Relaxed point defects in InGa2AlO6 (C2/c)

Each is one defect in a periodic cell, named by the atoms that it adds and removes. Nearby atoms may have rearranged, and its site needn't be the most stable one. Unless it was free, the lattice is the bulk crystal's, which may come from another functional.

F in place of one O atom (Al8FGa16In8O47, charge +1), loosely relaxed in r2SCAN:
80
Lattice="-8.6807 0 -5.201 0.7476 -8.9911 -5.1961 -0.7476 -8.9911 5.1961" pbc="T T T"
O -7.381 -11.373 -7.405
O -7.315 -8.076 -7.099
O -7.15 -5.264 -7.087
Ga -5.472 -8.169 -6.738
Al -3.78 -10.996 -6.5
In -8.488 -9.855 -6.486
Al -8.487 -6.504 -6.501
Ga -6.795 -12.668 -6.275
Ga -2.076 -8.156 -6.254
Ga -6.799 -3.631 -6.217
O -4.968 -12.578 -5.92
O -5.107 -9.779 -5.86
O -4.891 -6.878 -5.596
F -7.681 -15.566 -4.79
O -3.024 -11.122 -4.812
O -7.746 -6.632 -4.807
O -7.579 -12.731 -4.557
O -7.691 -9.928 -4.469
O -2.792 -8.203 -4.522
O -2.968 -5.419 -4.47
O -7.545 -3.714 -4.511
O -7.704 -0.888 -4.471
Ga -5.846 -9.839 -4.136
In -4.122 -12.646 -3.905
In -8.859 -8.163 -3.926
In 0.471 -8.229 -3.865
Al -4.151 -6.994 -3.9
In -4.156 -3.65 -3.894
Ga -2.484 -9.833 -3.655
Ga -7.168 -5.341 -3.663
Ga -7.127 -14.182 -3.55
O -5.494 -17.187 -3.275
O -5.325 -14.409 -3.325
O -0.769 -12.736 -3.271
O -0.645 -9.959 -3.303
O -5.481 -8.221 -3.268
O -5.333 -5.423 -3.327
O -0.451 -6.583 -3.051
O -5.279 -11.146 -3.001
O -5.28 -2.121 -2.994
O -3.395 -15.856 -2.206
O -8.115 -11.369 -2.211
O -3.397 -6.868 -2.207
O -3.342 -12.586 -1.872
O -3.222 -9.78 -1.938
O -8.078 -8.038 -1.855
O -7.935 -5.303 -1.934
O -3.357 -3.575 -1.872
O -3.187 -0.776 -1.929
Ga -1.502 -12.665 -1.546
Ga -6.217 -8.169 -1.548
Ga -1.518 -3.657 -1.541
Al 0.134 -15.497 -1.411
In -4.523 -14.338 -1.291
Al -4.535 -11.005 -1.297
In -9.228 -9.838 -1.308
In -4.534 -5.349 -1.306
Ga -2.834 -8.172 -1.068
O -0.985 -8.071 -0.762
O -0.954 -17.007 -0.695
O -1.084 -14.281 -0.658
O -5.703 -12.571 -0.725
O -5.881 -9.787 -0.673
O -1.136 -5.282 -0.694
O -0.949 -11.367 -0.396
O -5.679 -6.865 -0.396
O -0.926 -2.366 -0.399
O -3.784 -11.119 0.397
O -3.582 -8.218 0.651
O -3.734 -5.428 0.712
Ga -1.889 -14.295 1.047
Ga -1.894 -5.334 1.017
Ga -6.6 -9.817 1.062
Al -0.211 -11.475 1.3
Al -4.892 -6.999 1.29
Al -0.208 -2.514 1.304
Ga -3.208 -9.823 1.536
O -1.52 -12.698 1.933
O -1.362 -9.904 1.878
O -1.348 -6.655 2.142

F in place of one O atom (Al8FGa16In8O47, charge -1), loosely relaxed in r2SCAN:
80
Lattice="-8.6807 0 -5.201 0.7476 -8.9911 -5.1961 -0.7476 -8.9911 5.1961" pbc="T T T"
F -6.893 -7.123 -7.512
O -7.359 -11.548 -7.445
O -7.455 -4.953 -7.163
Ga -5.581 -8.362 -6.698
In -8.072 -9.783 -6.554
Al -3.742 -11.096 -6.469
Ga -6.801 -3.508 -6.251
Ga -6.808 -12.764 -6.232
Ga -2.144 -8.213 -6.242
O -4.96 -12.664 -5.904
O -4.964 -9.895 -5.736
O -4.872 -7.02 -5.598
O -7.734 -6.576 -4.897
O -7.824 -15.597 -4.834
O -2.974 -11.261 -4.772
O -7.555 -12.724 -4.518
O -2.807 -8.288 -4.492
O -2.976 -5.468 -4.488
O -7.532 -3.693 -4.54
O -7.694 -0.915 -4.487
O -7.643 -9.925 -4.393
Ga -5.816 -9.874 -4.076
In -8.829 -8.142 -3.972
In -4.205 -12.714 -3.869
Al -8.846 -11.423 -3.935
In 0.493 -8.158 -3.896
Al -4.151 -7.064 -3.89
In -4.147 -3.699 -3.895
Ga -2.432 -9.924 -3.655
Ga -7.164 -5.316 -3.697
Ga -7.279 -14.357 -3.58
O -5.415 -14.452 -3.27
O -0.81 -12.706 -3.286
O -0.598 -9.971 -3.35
O -5.326 -5.465 -3.341
O -5.415 -17.312 -3.206
O -5.486 -8.25 -3.222
O -0.595 -6.572 -3.014
O -5.271 -2.189 -2.972
O -5.274 -11.182 -2.947
O -3.385 -15.892 -2.208
O -8.102 -11.229 -2.222
O -3.409 -6.916 -2.194
O -7.892 -5.354 -1.971
O -3.193 -9.821 -1.936
O -8.083 -8.075 -1.899
O -3.364 -3.633 -1.879
O -3.159 -0.858 -1.919
O -3.352 -12.605 -1.843
Ga -1.515 -3.637 -1.579
Ga -1.487 -12.545 -1.54
Ga -6.257 -8.217 -1.51
Al 0.166 -15.495 -1.332
In -4.567 -14.414 -1.287
Al -4.503 -11.041 -1.279
Al 0.076 -6.293 -1.305
In -4.542 -5.418 -1.291
Ga -2.741 -8.21 -1.088
O -0.898 -7.996 -0.811
O -1.04 -17.045 -0.731
O -1.128 -14.204 -0.716
O -5.712 -12.611 -0.712
O -5.86 -9.834 -0.644
O -1.262 -5.235 -0.647
O -0.825 -11.235 -0.466
O -5.689 -6.923 -0.365
O -0.917 -2.373 -0.429
O -3.767 -11.159 0.41
O -3.55 -8.242 0.627
O -3.791 -5.478 0.754
Ga -1.873 -14.276 0.994
Ga -6.608 -9.879 1.088
Ga -1.964 -5.327 1.093
Al -4.921 -7.06 1.313
Al -0.209 -2.519 1.293
Ga -3.201 -9.837 1.529
O -1.367 -9.869 1.839
O -1.578 -12.629 1.86
O -1.301 -6.642 2.157
In -0.615 -9.787 3.88

One interstitial Cu atom (Al8CuGa16In8O48, charge +1), loosely relaxed in r2SCAN:
81
Lattice="-8.6807 0 -5.201 0.7476 -8.9911 -5.1961 -0.7476 -8.9911 5.1961" pbc="T T T"
O -7.337 -11.356 -7.391
O -7.338 -8.066 -7.078
O -7.17 -5.295 -7.14
Ga -5.501 -8.095 -6.737
Al -8.473 -15.522 -6.502
Al -3.854 -10.918 -6.547
Al -8.485 -6.529 -6.503
Ga -6.796 -12.677 -6.257
Ga -2.071 -8.14 -6.283
Ga -6.744 -3.689 -6.287
O -4.949 -12.53 -5.926
O -5.174 -9.725 -5.906
O -4.937 -6.8 -5.592
O -7.737 -15.639 -4.809
O -3.226 -10.865 -4.797
O -7.747 -6.637 -4.798
O -2.827 -8.084 -4.56
O -7.519 -12.722 -4.534
O -7.687 -9.936 -4.479
O -2.977 -5.372 -4.462
O -7.437 -3.743 -4.542
O -7.678 -0.941 -4.472
Cu -1.781 -11.876 -4.364
Ga -5.846 -9.793 -4.156
In -4.276 -12.634 -3.878
Al -8.849 -11.498 -3.909
In -8.834 -8.186 -3.901
In 0.559 -8.155 -3.9
Al -4.172 -6.917 -3.899
In -4.141 -3.623 -3.893
Al -8.639 -2.517 -3.907
Ga -7.182 -14.343 -3.665
Ga -7.139 -5.365 -3.659
Ga -2.518 -9.597 -3.578
O -5.497 -17.166 -3.261
O -5.343 -14.407 -3.316
O -0.66 -9.881 -3.321
O -5.468 -8.182 -3.277
O -5.309 -5.395 -3.305
O -0.619 -12.825 -3.234
O -5.3 -11.078 -2.977
O -0.57 -6.64 -2.996
O -5.295 -2.11 -3.024
O -3.404 -15.83 -2.205
O -8.126 -11.387 -2.201
O -3.391 -6.842 -2.197
O -3.328 -12.549 -1.887
O -3.232 -9.713 -1.888
O -8.046 -8.084 -1.876
O -7.909 -5.293 -1.946
O -3.213 -0.763 -1.941
O -3.323 -3.532 -1.839
Ga -1.46 -3.724 -1.589
Ga -1.503 -12.692 -1.513
Ga -6.204 -8.142 -1.547
In -4.502 -14.312 -1.293
Al -4.531 -10.97 -1.287
In -9.219 -9.844 -1.313
In 0.181 -9.842 -1.304
In -4.506 -5.313 -1.291
Ga -2.837 -8.108 -1.011
O -0.983 -17.101 -0.725
O -1.137 -14.312 -0.673
O -5.668 -12.546 -0.741
O -5.852 -9.749 -0.664
O -0.993 -8.078 -0.708
O -1.138 -5.32 -0.671
O -0.913 -11.384 -0.408
O -5.639 -6.843 -0.403
O -0.872 -2.443 -0.375
O -3.77 -11.098 0.398
O -3.576 -8.182 0.697
O -3.725 -5.413 0.736
Ga -1.884 -14.352 1.047
Ga -6.578 -9.776 1.048
Ga -1.877 -5.465 1.045
Al -4.918 -6.972 1.305
Ga -3.193 -9.809 1.54
O -1.492 -12.733 1.902
O -1.359 -9.938 1.878
O -1.315 -6.704 2.219

One interstitial Cu atom (Al8CuGa16In8O48, charge +3), loosely relaxed in r2SCAN:
81
Lattice="-8.6807 0 -5.201 0.7476 -8.9911 -5.1961 -0.7476 -8.9911 5.1961" pbc="T T T"
O -7.356 -11.379 -7.379
O -7.372 -8.136 -7.058
O -7.171 -5.357 -7.137
Ga -5.542 -8.145 -6.701
Al -3.855 -10.955 -6.584
Ga -6.827 -12.713 -6.259
Ga -2.1 -8.154 -6.295
Ga -6.755 -3.748 -6.285
O -4.973 -12.546 -5.952
O -5.122 -9.757 -5.85
O -4.944 -6.819 -5.613
O -7.758 -15.706 -4.813
O -3.131 -11.001 -4.819
O -7.79 -6.657 -4.782
O -2.872 -8.123 -4.573
O -7.467 -3.771 -4.556
O -7.458 -12.751 -4.489
O -7.716 -9.981 -4.475
O -2.988 -5.405 -4.495
O -7.734 -1.002 -4.498
Cu -1.789 -12.084 -4.391
Ga -5.899 -9.734 -4.146
In -4.551 -12.628 -3.884
Al -8.863 -11.549 -3.903
In -8.834 -8.238 -3.889
In 0.529 -8.221 -3.892
Al -4.194 -6.913 -3.902
In -4.138 -3.64 -3.931
Al -8.627 -2.539 -3.888
Ga -7.227 -14.421 -3.665
Ga -7.135 -5.39 -3.658
Ga -2.546 -9.619 -3.591
O -5.355 -14.496 -3.342
O -0.585 -12.858 -3.28
O -0.72 -10.001 -3.33
O -5.514 -8.14 -3.264
O -5.312 -5.394 -3.307
O -5.602 -17.255 -3.25
O -5.323 -10.999 -2.969
O -0.591 -6.712 -3.003
O -5.324 -2.161 -3.04
O -3.436 -15.859 -2.259
O -3.404 -6.822 -2.191
O -8.233 -11.447 -2.146
O -3.339 -12.526 -1.985
O -7.964 -5.314 -1.963
O -3.253 -0.767 -1.962
O -3.247 -9.708 -1.9
O -8.066 -8.112 -1.854
O -3.32 -3.53 -1.891
Ga -1.472 -3.783 -1.651
Ga -1.559 -12.744 -1.498
Ga -6.221 -8.112 -1.522
Al 0.186 -15.576 -1.299
In -4.493 -14.328 -1.319
Al -4.537 -10.945 -1.287
In 0.106 -9.89 -1.305
Al 0.189 -6.59 -1.31
In -4.482 -5.284 -1.278
Ga -2.857 -8.108 -1.024
O -5.671 -12.561 -0.794
O -1.019 -17.143 -0.71
O -1.165 -14.366 -0.696
O -5.859 -9.726 -0.652
O -1.018 -8.113 -0.693
O -1.131 -5.361 -0.711
O -0.906 -11.467 -0.406
O -5.608 -6.803 -0.365
O -1.048 -2.495 -0.301
O -3.775 -11.101 0.378
O -3.608 -8.156 0.694
O -3.505 -4.828 0.709
Ga -1.9 -14.429 1.034
Ga -6.635 -9.861 1.026
Ga -1.773 -5.571 1.011
Al -5.071 -7.14 1.353
Ga -3.211 -9.81 1.528
O -1.483 -12.808 1.871
O -1.385 -9.984 1.88
O -1.366 -6.789 2.23
In -0.612 -9.864 3.885

One interstitial Cu atom (Al8CuGa16In8O48, charge +2, atomic moments summing to 1 μB), loosely relaxed in r2SCAN:
81
Lattice="-8.6807 0 -5.201 0.7476 -8.9911 -5.1961 -0.7476 -8.9911 5.1961" pbc="T T T"
O -7.347 -11.371 -7.384
O -7.377 -8.12 -7.065
O -7.172 -5.348 -7.137
Ga -5.548 -8.127 -6.705
Al -3.869 -10.94 -6.554
Al -8.491 -15.572 -6.501
Ga -6.824 -12.711 -6.268
Ga -2.097 -8.147 -6.29
Ga -6.758 -3.736 -6.283
O -4.972 -12.547 -5.953
O -5.159 -9.741 -5.867
O -4.947 -6.811 -5.606
O -7.76 -15.696 -4.811
O -3.198 -10.971 -4.787
O -7.786 -6.661 -4.784
O -2.862 -8.12 -4.568
O -7.469 -3.772 -4.55
O -7.472 -12.751 -4.505
Cu -1.811 -12.116 -4.481
O -7.716 -9.978 -4.476
O -2.986 -5.398 -4.487
O -7.731 -0.994 -4.493
Ga -5.893 -9.751 -4.146
In -4.505 -12.62 -3.888
Al -8.859 -11.545 -3.91
In -8.837 -8.238 -3.893
In 0.529 -8.216 -3.895
Al -4.189 -6.92 -3.9
In -4.145 -3.639 -3.914
Al -8.668 -2.549 -3.888
Ga -7.221 -14.407 -3.667
Ga -7.137 -5.389 -3.659
Ga -2.546 -9.639 -3.6
O -5.357 -14.478 -3.339
O -0.601 -12.859 -3.251
O -0.708 -9.984 -3.333
O -5.513 -8.15 -3.264
O -5.312 -5.396 -3.303
O -5.589 -17.233 -3.248
O -5.351 -11.025 -2.957
O -0.589 -6.699 -3.003
O -5.314 -2.146 -3.028
O -3.426 -15.85 -2.253
O -8.209 -11.442 -2.167
O -3.401 -6.837 -2.197
O -3.342 -12.533 -1.974
O -7.939 -5.33 -1.953
O -3.247 -9.72 -1.903
O -8.065 -8.12 -1.857
O -3.31 -3.529 -1.877
O -3.247 -0.767 -1.947
Ga -1.452 -3.781 -1.65
Ga -1.538 -12.74 -1.525
Ga -6.222 -8.126 -1.521
In -4.496 -14.325 -1.312
Al -4.544 -10.954 -1.287
In 0.122 -9.887 -1.301
Al 0.186 -6.579 -1.31
In -4.483 -5.295 -1.28
Ga -2.858 -8.12 -1.025
O -5.675 -12.561 -0.773
O -1.014 -17.143 -0.714
O -1.164 -14.363 -0.698
O -1.019 -8.114 -0.697
O -1.132 -5.36 -0.701
O -5.856 -9.732 -0.64
O -0.909 -11.46 -0.413
O -5.612 -6.82 -0.373
O -1.002 -2.498 -0.334
O -3.777 -11.104 0.383
O -3.604 -8.162 0.696
O -3.565 -4.979 0.69
Ga -1.896 -14.417 1.027
Ga -6.637 -9.843 1.042
Ga -1.793 -5.548 1.032
Al -5.046 -7.104 1.344
Ga -3.216 -9.813 1.535
O -1.479 -12.801 1.866
O -1.387 -9.98 1.88
O -1.357 -6.786 2.23
In -0.603 -9.88 3.888

One interstitial Li atom (Al8Ga16In8LiO48, charge +1), loosely relaxed in r2SCAN:
81
Lattice="-8.6807 0 -5.201 0.7476 -8.9911 -5.1961 -0.7476 -8.9911 5.1961" pbc="T T T"
In -8.087 -8.116 -9.071
O -7.346 -11.324 -7.383
O -7.146 -5.246 -7.067
O -7.248 -8.024 -7.034
Ga -5.391 -8.277 -6.798
Al -3.746 -11.033 -6.504
In -8.461 -9.795 -6.483
Ga -2.049 -8.189 -6.26
Ga -6.79 -3.554 -6.257
Ga -6.791 -12.586 -6.196
O -4.944 -12.581 -5.927
O -5.078 -9.832 -5.853
O -4.753 -6.959 -5.662
Li -6.228 -6.023 -5.625
O -7.747 -15.568 -4.767
O -2.989 -11.148 -4.806
O -7.747 -6.524 -4.78
O -7.519 -12.665 -4.476
O -7.669 -9.867 -4.466
O -2.768 -8.237 -4.528
O -2.966 -5.43 -4.458
O -7.524 -3.655 -4.525
O -7.672 -0.89 -4.471
Ga -5.828 -9.833 -4.128
In -4.146 -12.651 -3.911
Al -8.862 -11.441 -3.882
In -8.851 -8.117 -3.884
Al -4.079 -7.033 -3.9
In -4.166 -3.663 -3.912
Al -8.855 -2.438 -3.89
Ga -2.414 -9.854 -3.665
Ga -7.141 -14.292 -3.626
Ga -7.271 -5.219 -3.539
O -5.386 -5.434 -3.396
O -5.428 -17.232 -3.306
O -5.304 -14.427 -3.293
O -0.732 -12.676 -3.255
O -0.577 -9.885 -3.304
O -5.45 -8.21 -3.285
O -5.254 -11.133 -2.995
O -0.554 -6.595 -2.984
O -5.27 -2.135 -3.004
O -3.327 -15.894 -2.241
O -8.096 -11.28 -2.203
O -3.387 -6.86 -2.208
O -3.303 -12.54 -1.887
O -3.162 -9.774 -1.944
O -8.042 -8.032 -1.872
O -3.353 -3.587 -1.89
O -3.177 -0.805 -1.941
O -7.936 -5.218 -1.841
Ga -6.203 -8.175 -1.555
Ga -1.461 -12.615 -1.532
Ga -1.521 -3.619 -1.523
Al 0.181 -15.462 -1.263
In -4.337 -14.338 -1.324
Al -4.478 -10.996 -1.317
Al 0.087 -6.458 -1.286
In -4.537 -5.349 -1.327
Ga -2.809 -8.161 -1.071
O -0.964 -17.025 -0.709
O -1.163 -14.242 -0.655
O -5.693 -12.651 -0.741
O -5.839 -9.805 -0.699
O -0.964 -8.025 -0.716
O -1.165 -5.236 -0.651
O -0.903 -11.326 -0.382
O -5.636 -6.876 -0.413
O -0.923 -2.33 -0.39
O -3.772 -11.136 0.387
O -3.552 -8.223 0.639
O -3.723 -5.421 0.717
Ga -6.573 -9.846 1.023
Ga -1.868 -14.28 1.079
Ga -1.898 -5.294 1.077
Al -4.869 -7.001 1.274
Ga -3.194 -9.831 1.522
O -1.354 -9.883 1.873
O -1.491 -12.676 1.962
O -1.254 -6.568 2.206
In -0.566 -9.786 3.908

One interstitial Be atom (Al8BeGa16In8O48, charge +2), loosely relaxed in r2SCAN:
81
Lattice="-8.6807 0 -5.201 0.7476 -8.9911 -5.1961 -0.7476 -8.9911 5.1961" pbc="T T T"
O -7.355 -11.397 -7.39
O -7.162 -5.356 -7.171
O -7.34 -8.166 -7.114
Ga -5.491 -8.168 -6.724
Al -8.47 -15.521 -6.524
Al -3.773 -10.997 -6.522
Al -8.483 -6.568 -6.529
Ga -2.083 -8.166 -6.286
Ga -6.734 -3.755 -6.334
Ga -6.76 -12.691 -6.237
O -4.91 -12.53 -5.906
O -5.031 -9.766 -5.825
O -4.958 -6.83 -5.606
O -7.744 -15.68 -4.834
O -7.727 -6.708 -4.834
O -2.868 -11.108 -4.72
O -2.872 -8.123 -4.575
O -7.42 -3.83 -4.583
O -7.506 -12.746 -4.53
O -7.707 -9.965 -4.503
O -2.982 -5.4 -4.481
O -7.69 -0.996 -4.475
Be -1.338 -11.347 -4.386
Ga -5.895 -9.801 -4.155
In -4.213 -12.667 -3.88
Al -8.855 -11.527 -3.926
In 0.527 -8.195 -3.927
Al -4.187 -6.926 -3.911
In -4.159 -3.652 -3.906
Al -8.496 -2.599 -3.912
Ga -7.169 -14.393 -3.694
Ga -7.131 -5.452 -3.676
Ga -2.724 -9.601 -3.549
O -0.827 -12.613 -3.392
O -0.816 -9.998 -3.43
O -5.489 -17.198 -3.251
O -5.331 -14.432 -3.336
O -5.47 -8.202 -3.273
O -5.309 -5.421 -3.311
O -5.201 -11.056 -3.029
O -0.576 -6.676 -3.024
O -5.295 -2.136 -3.001
O -3.392 -15.848 -2.206
O -8.168 -11.428 -2.189
O -3.387 -6.859 -2.21
O -7.904 -5.28 -1.967
O -3.34 -12.563 -1.906
O -8.056 -8.091 -1.906
O -3.319 -3.562 -1.851
O -3.184 -0.813 -1.913
O -3.249 -9.726 -1.823
Ga -1.524 -12.694 -1.552
Ga -1.469 -3.763 -1.62
Ga -6.215 -8.161 -1.547
In -4.515 -14.345 -1.305
Al -4.547 -10.996 -1.279
In -9.215 -9.853 -1.328
In 0.117 -9.879 -1.343
In -4.507 -5.342 -1.296
Ga -2.851 -8.1 -0.992
O -5.674 -12.566 -0.771
O -0.99 -17.122 -0.749
O -1.128 -14.305 -0.708
O -5.888 -9.784 -0.677
O -0.998 -8.104 -0.745
O -1.108 -5.32 -0.678
O -0.928 -11.411 -0.423
O -5.629 -6.872 -0.402
O -0.959 -2.463 -0.324
O -3.795 -11.12 0.406
O -3.567 -8.195 0.719
O -3.714 -5.389 0.721
Ga -1.885 -14.371 1.016
Ga -1.881 -5.377 1.025
Ga -6.563 -9.801 1.056
In -0.204 -8.195 1.279
Al -4.913 -6.988 1.311
Ga -3.204 -9.838 1.544
O -1.493 -12.758 1.885
O -1.365 -9.958 1.875
O -1.28 -6.62 2.178

One interstitial Zn atom (Al8Ga16In8O48Zn, charge +2), loosely relaxed in r2SCAN:
81
Lattice="-8.6807 0 -5.201 0.7476 -8.9911 -5.1961 -0.7476 -8.9911 5.1961" pbc="T T T"
O -7.323 -11.375 -7.409
O -7.352 -8.106 -7.094
O -7.157 -5.333 -7.141
Ga -5.532 -8.088 -6.708
Al -8.459 -15.553 -6.522
Al -3.913 -10.873 -6.515
Al -8.463 -6.59 -6.513
Ga -6.778 -12.706 -6.297
Ga -2.077 -8.135 -6.281
Ga -6.732 -3.724 -6.273
O -4.923 -12.525 -5.954
O -5.186 -9.708 -5.862
O -4.916 -6.801 -5.59
O -7.749 -15.667 -4.822
O -7.714 -6.692 -4.802
O -3.238 -10.929 -4.719
O -2.821 -8.111 -4.551
O -7.422 -12.736 -4.535
O -7.693 -9.969 -4.48
O -2.956 -5.391 -4.475
O -7.464 -3.777 -4.548
O -7.703 -0.992 -4.5
Ga -5.872 -9.75 -4.12
In -4.474 -12.615 -3.863
Al -8.808 -11.53 -3.948
In -8.826 -8.229 -3.909
In 0.549 -8.204 -3.919
Al -4.152 -6.92 -3.888
In -4.091 -3.632 -3.869
Al -8.687 -2.55 -3.904
Ga -7.2 -14.384 -3.673
Ga -7.1 -5.398 -3.681
Ga -2.511 -9.63 -3.567
O -0.67 -9.969 -3.364
O -5.34 -14.469 -3.324
O -0.692 -12.762 -3.307
O -5.275 -5.387 -3.296
O -5.547 -17.231 -3.237
O -5.472 -8.152 -3.249
O -0.562 -6.676 -3.017
O -5.275 -2.141 -3.003
O -5.363 -11.034 -2.928
O -3.401 -15.834 -2.238
O -8.181 -11.457 -2.194
O -3.368 -6.846 -2.186
O -7.902 -5.322 -1.975
O -3.348 -12.524 -1.945
O -3.228 -9.721 -1.88
O -8.036 -8.109 -1.871
O -3.24 -0.768 -1.911
O -3.185 -3.568 -1.807
Ga -1.283 -3.836 -1.728
Ga -1.526 -12.696 -1.566
Ga -6.198 -8.127 -1.513
In -4.481 -14.309 -1.295
Al -4.528 -10.96 -1.267
In -9.228 -9.87 -1.333
In 0.175 -9.878 -1.321
In -4.461 -5.312 -1.281
Ga -2.836 -8.122 -1.002
O -1.137 -14.337 -0.752
O -0.988 -17.128 -0.736
O -5.659 -12.553 -0.728
O -0.988 -8.114 -0.717
O -1.076 -5.363 -0.677
O -5.838 -9.733 -0.627
O -0.878 -11.435 -0.44
O -5.6 -6.822 -0.367
O -0.909 -2.517 -0.42
O -3.754 -11.099 0.41
Zn -2.582 -3.129 0.356
O -3.575 -8.158 0.718
O -3.579 -5.042 0.672
Ga -1.859 -14.433 0.965
Ga -6.612 -9.843 1.056
Ga -1.792 -5.492 1.058
Al -5.009 -7.078 1.348
Ga -3.203 -9.807 1.562
O -1.414 -12.81 1.775
O -1.369 -9.968 1.877
O -1.312 -6.754 2.209

One interstitial Zn atom (Al8Ga16In8O48Zn), loosely relaxed in r2SCAN:
81
Lattice="-8.6807 0 -5.201 0.7476 -8.9911 -5.1961 -0.7476 -8.9911 5.1961" pbc="T T T"
In -8.076 -8.235 -9.1
O -7.356 -11.413 -7.414
O -7.227 -5.354 -7.172
O -7.308 -8.141 -7.077
Ga -5.466 -8.157 -6.742
Al -3.76 -10.939 -6.48
Ga -6.856 -3.732 -6.362
Ga -6.816 -12.701 -6.243
Ga -2.104 -8.061 -6.24
O -4.976 -12.53 -5.961
O -5.11 -9.758 -5.857
O -4.936 -6.852 -5.601
O -7.765 -15.662 -4.802
O -3.041 -11.101 -4.793
O -7.745 -6.776 -4.843
O -7.581 -12.755 -4.534
O -7.717 -9.978 -4.481
O -2.846 -8.235 -4.54
O -2.86 -5.645 -4.548
O -7.514 -3.816 -4.513
O -7.64 -0.963 -4.495
Ga -5.87 -9.816 -4.152
In -4.171 -12.609 -3.906
Al -4.159 -7.011 -3.92
Zn -5.601 -3.568 -3.921
In -3.094 -3.577 -3.869
Ga -7.17 -14.369 -3.682
Ga -2.444 -9.818 -3.67
Ga -7.302 -5.55 -3.621
O -5.483 -17.089 -3.278
O -5.35 -14.358 -3.317
O -0.777 -12.749 -3.274
O -0.601 -9.974 -3.331
O -5.495 -8.207 -3.29
O -5.455 -5.501 -3.323
O -5.326 -11.114 -3.005
O -0.568 -6.766 -2.976
O -5.241 -1.957 -2.99
O -3.416 -15.76 -2.199
O -8.227 -11.423 -2.249
O -3.424 -6.834 -2.222
O -3.24 -9.724 -1.996
O -8.078 -8.075 -1.897
O -7.972 -5.317 -1.912
O -3.206 -0.693 -1.913
O -3.389 -12.524 -1.837
O -3.27 -3.5 -1.717
Ga -1.541 -12.696 -1.562
Ga -6.224 -8.065 -1.574
In -4.53 -5.271 -1.37
Ga -1.442 -3.737 -1.431
Al 0.172 -15.552 -1.306
In -4.605 -14.268 -1.25
Al -4.569 -10.906 -1.337
In 0.184 -9.889 -1.307
Al 0.176 -6.621 -1.305
Ga -2.853 -8.141 -1.092
O -0.995 -17.064 -0.723
O -1.107 -14.301 -0.702
O -5.809 -12.49 -0.742
O -5.872 -9.684 -0.716
O -1.013 -8.139 -0.748
O -1.105 -5.363 -0.627
O -0.958 -11.411 -0.411
O -5.683 -6.77 -0.417
O -0.87 -2.404 -0.363
O -3.718 -10.805 0.291
O -3.566 -8.036 0.65
O -3.757 -5.357 0.708
Ga -1.777 -14.524 1.01
Ga -6.552 -9.68 1.015
Ga -1.939 -5.378 1.071
Al -0.209 -11.51 1.256
In -0.241 -8.231 1.281
Al -4.916 -6.86 1.288
Al -0.207 -2.528 1.329
Ga -3.237 -9.602 1.568
O -1.629 -12.796 1.898
O -1.413 -9.936 1.888
O -1.303 -6.664 2.179
In -0.56 -9.849 3.895

One interstitial Zn atom (Al8Ga16In8O48Zn, charge +1, atomic moments summing to 0.7 μB), loosely relaxed in r2SCAN:
81
Lattice="-8.6807 0 -5.201 0.7476 -8.9911 -5.1961 -0.7476 -8.9911 5.1961" pbc="T T T"
In -8.075 -8.243 -9.101
O -7.341 -11.428 -7.429
O -7.211 -5.365 -7.175
O -7.311 -8.146 -7.086
Ga -5.477 -8.148 -6.73
Al -3.747 -10.934 -6.478
In -8.488 -9.9 -6.511
Ga -6.837 -3.751 -6.353
Ga -6.816 -12.714 -6.245
Ga -2.092 -8.061 -6.242
O -4.967 -12.519 -5.972
O -5.106 -9.756 -5.864
O -4.932 -6.836 -5.595
O -7.77 -15.671 -4.803
O -3.028 -11.093 -4.798
O -7.728 -6.799 -4.849
O -7.588 -12.769 -4.546
O -7.709 -9.983 -4.484
O -2.834 -8.18 -4.538
O -2.905 -5.511 -4.513
O -7.562 -3.849 -4.534
O -7.633 -0.994 -4.483
Ga -5.868 -9.805 -4.145
In -4.164 -12.593 -3.902
Al -4.167 -6.983 -3.915
Zn -5.73 -3.535 -3.869
In -3.086 -3.517 -3.885
Ga -7.167 -14.375 -3.691
Ga -2.438 -9.787 -3.686
Ga -7.307 -5.574 -3.627
O -5.474 -17.106 -3.264
O -5.348 -14.35 -3.318
O -0.785 -12.764 -3.262
O -0.604 -9.972 -3.33
O -5.51 -8.175 -3.292
O -5.435 -5.415 -3.334
O -5.341 -11.12 -2.991
O -0.582 -6.768 -2.98
O -5.126 -1.989 -3.041
O -3.401 -15.76 -2.203
O -8.23 -11.459 -2.24
O -3.431 -6.81 -2.226
O -3.25 -9.702 -2.015
O -8.08 -8.094 -1.898
O -7.946 -5.343 -1.91
O -3.204 -0.685 -1.913
O -3.398 -12.52 -1.814
O -3.278 -3.527 -1.794
Ga -1.542 -12.71 -1.556
Ga -6.234 -8.076 -1.566
Ga -1.436 -3.75 -1.442
Al 0.172 -15.565 -1.306
In -4.602 -14.276 -1.273
Al -4.56 -10.89 -1.339
In -9.232 -9.869 -1.304
Al 0.178 -6.624 -1.308
In -4.539 -5.28 -1.344
Ga -2.842 -8.125 -1.107
O -0.991 -17.086 -0.719
O -1.128 -14.326 -0.701
O -5.877 -9.693 -0.721
O -1.008 -8.149 -0.745
O -5.781 -12.496 -0.628
O -1.108 -5.373 -0.628
O -0.959 -11.417 -0.413
O -5.695 -6.778 -0.408
O -0.898 -2.41 -0.367
O -3.73 -10.797 0.304
O -3.554 -8.028 0.641
O -3.759 -5.345 0.709
Ga -1.788 -14.521 1.013
Ga -6.544 -9.684 1.01
Ga -1.941 -5.39 1.073
Al -0.203 -11.52 1.255
In -0.237 -8.245 1.28
Al -4.914 -6.868 1.289
Al -0.23 -2.541 1.324
Ga -3.218 -9.579 1.577
O -1.649 -12.791 1.887
O -1.406 -9.958 1.886
O -1.298 -6.677 2.178
